Relaxed surfaces of CoLiMg4F12 (P21212)

Miller indices refer to the conventional cell with roughly a = 13.9 Å, b = 4.6 Å, c = 6.1 Å. A slab's termination, or an adsorbate's site, needn't be the most stable one. Unless it was free, the lattice is the bulk crystal's, which may come from another functional.

A (310) slab (6 Co, 72 F, 6 Li and 24 Mg atoms, net moment 24 μB), relaxed in HSE06+D4 with the first 66 atoms held:
108
Lattice="6.0596 0 0 0 19.6348 0 0 0 23.5083" pbc="T T F"
F 0.734 0.074 5.942
F 3.819 13.123 5.903
F 0.676 6.569 6.013
F 3.861 6.572 6.017
F 3.758 19.599 5.955
F 0.791 13.031 6.051
F 2.255 4.499 7.049
F 5.294 4.524 7.032
F 2.101 17.587 7.045
Mg 2.244 0.042 7.086
Mg 5.28 0.012 7.083
F 5.275 2.072 7.111
Li 2.267 6.532 7.105
Co 5.3 6.547 7.105
F 2.278 8.6 7.089
F 5.312 8.572 7.112
F 5.314 11.013 7.127
Mg 5.282 13.043 7.097
Mg 2.357 13.104 7.11
F 5.482 15.134 7.088
F 5.364 17.599 7.148
F 2.268 2.042 7.158
F 2.289 11.073 7.184
F 2.203 15.126 7.191
Mg 0.762 3.287 7.308
Mg 3.754 3.306 7.314
Mg 3.773 9.802 7.329
Co 0.756 16.374 7.274
Mg 0.793 9.805 7.354
Li 3.788 16.356 7.365
F 0.742 0.024 8.502
F 3.765 0.005 8.496
F 0.601 6.512 8.538
F 3.94 6.516 8.542
F 3.834 13.095 8.458
F 0.761 13.067 8.613
F 0.668 3.318 9.224
F 3.855 3.324 9.228
F 3.805 9.813 9.239
F 0.767 16.409 9.175
F 3.787 16.371 9.205
F 0.752 9.785 9.275
F 5.293 1.394 10.431
Mg 0.784 0.023 10.49
Mg 3.749 0.015 10.481
F 2.268 1.292 10.51
Li 2.263 3.28 10.504
Co 5.292 3.28 10.504
F 2.268 5.269 10.498
Mg 0.784 6.538 10.519
Mg 3.749 6.546 10.527
F 2.264 7.87 10.49
Mg 2.308 9.839 10.535
F 2.196 11.794 10.515
F 5.401 11.775 10.529
Co 0.76 13.098 10.504
Li 3.808 13.098 10.504
F 2.196 14.401 10.493
F 5.401 14.42 10.479
Mg 2.308 16.356 10.473
Mg 5.278 16.397 10.457
F 2.264 18.325 10.518
F 5.301 18.382 10.452
F 5.293 5.167 10.578
F 5.301 7.814 10.557
Mg 5.278 9.798 10.552
F 0.753 16.409 11.731
F 0.658 3.243 11.781
F 3.865 3.237 11.778
F 0.766 9.789 11.839
F 3.787 9.824 11.8
F 3.804 16.382 11.766
F 0.759 13.125 12.383
F 0.592 0.047 12.468
F 3.95 0.042 12.464
F 0.742 6.538 12.507
F 3.766 6.558 12.513
F 3.837 13.097 12.567
Li 3.789 9.832 13.632
Mg 0.794 16.39 13.649
Mg 0.762 3.272 13.696
Mg 3.753 3.253 13.689
Co 0.757 9.824 13.732
Mg 3.773 16.395 13.674
F 2.267 4.516 13.841
F 2.2 11.064 13.822
F 2.291 15.124 13.819
Co 5.3 0.012 13.887
F 5.275 4.479 13.905
Mg 2.244 6.515 13.923
Mg 5.279 6.547 13.928
F 5.371 8.601 13.861
F 5.491 11.053 13.936
Mg 2.363 13.092 13.909
Mg 5.28 13.158 13.924
F 5.314 15.19 13.89
F 2.278 17.583 13.936
F 5.312 17.625 13.878
Li 2.267 0.025 14.006
F 5.293 2.033 13.96
F 2.254 2.072 13.972
F 2.094 8.616 13.972
F 3.757 6.596 15.049
F 0.794 13.169 14.954
F 0.661 19.625 14.998
F 3.876 19.622 14.994
F 0.733 6.481 15.063
F 3.821 13.073 15.117

A (310) slab with CO added as an adsorbate (1 C, 6 Co, 72 F, 6 Li, 24 Mg and 1 O atoms, net moment 20 μB), relaxed in HSE06+D4 with the first 66 atoms held:
110
Lattice="6.0596 0 0 0 19.6348 0 0 0 23.5083" pbc="T T F"
F 0.734 0.074 5.942
F 3.819 13.123 5.903
F 0.676 6.569 6.013
F 3.861 6.572 6.017
F 3.758 19.599 5.955
F 0.791 13.031 6.051
F 2.255 4.499 7.049
F 5.294 4.524 7.032
F 2.101 17.587 7.045
Mg 2.244 0.042 7.086
Mg 5.28 0.012 7.083
F 5.275 2.072 7.111
Li 2.267 6.532 7.105
Co 5.3 6.547 7.105
F 2.278 8.6 7.089
F 5.312 8.572 7.112
F 5.314 11.013 7.127
Mg 5.282 13.043 7.097
Mg 2.357 13.104 7.11
F 5.482 15.134 7.088
F 5.364 17.599 7.148
F 2.268 2.042 7.158
F 2.289 11.073 7.184
F 2.203 15.126 7.191
Mg 0.762 3.287 7.308
Mg 3.754 3.306 7.314
Mg 3.773 9.802 7.329
Co 0.756 16.374 7.274
Mg 0.793 9.805 7.354
Li 3.788 16.356 7.365
F 0.742 0.024 8.502
F 3.765 0.005 8.496
F 0.601 6.512 8.538
F 3.94 6.516 8.542
F 3.834 13.095 8.458
F 0.761 13.067 8.613
F 0.668 3.318 9.224
F 3.855 3.324 9.228
F 3.805 9.813 9.239
F 0.767 16.409 9.175
F 3.787 16.371 9.205
F 0.752 9.785 9.275
F 5.293 1.394 10.431
Mg 0.784 0.023 10.49
Mg 3.749 0.015 10.481
F 2.268 1.292 10.51
Li 2.263 3.28 10.504
Co 5.292 3.28 10.504
F 2.268 5.269 10.498
Mg 0.784 6.538 10.519
Mg 3.749 6.546 10.527
F 2.264 7.87 10.49
Mg 2.308 9.839 10.535
F 2.196 11.794 10.515
F 5.401 11.775 10.529
Co 0.76 13.098 10.504
Li 3.808 13.098 10.504
F 2.196 14.401 10.493
F 5.401 14.42 10.479
Mg 2.308 16.356 10.473
Mg 5.278 16.397 10.457
F 2.264 18.325 10.518
F 5.301 18.382 10.452
F 5.293 5.167 10.578
F 5.301 7.814 10.557
Mg 5.278 9.798 10.552
F 0.752 16.402 11.739
F 0.656 3.252 11.789
F 3.871 3.25 11.79
F 3.787 9.825 11.756
F 3.802 16.371 11.773
F 0.764 9.793 11.876
F 0.759 13.169 12.385
F 0.593 0.043 12.471
F 3.948 0.04 12.466
F 0.742 6.473 12.503
F 3.792 6.526 12.507
F 3.803 13.131 12.543
Li 3.792 9.824 13.533
Mg 0.772 3.293 13.701
Mg 3.761 3.276 13.701
Co 0.76 9.826 13.744
F 2.138 11.038 13.719
F 5.448 11.042 13.72
Mg 0.781 16.37 13.657
Mg 3.766 16.365 13.681
F 2.137 8.617 13.754
F 5.44 8.621 13.758
Co 5.298 0.012 13.887
F 2.276 4.546 13.896
Mg 2.26 6.577 13.892
Mg 5.307 6.569 13.904
Mg 2.327 13.067 13.874
Mg 5.263 13.083 13.88
F 2.274 15.1 13.876
F 5.305 15.157 13.925
F 2.272 17.561 13.937
F 5.303 17.611 13.885
Li 2.265 0.026 13.99
F 5.299 2.04 13.958
F 2.262 2.091 13.972
F 5.288 4.496 13.965
F 3.782 6.713 15.027
F 0.765 13.052 14.957
F 0.661 19.622 14.997
F 3.872 19.625 14.993
F 0.756 6.61 15.067
F 3.794 12.938 15.078
C 0.758 9.85 15.61
O 0.756 9.863 16.722
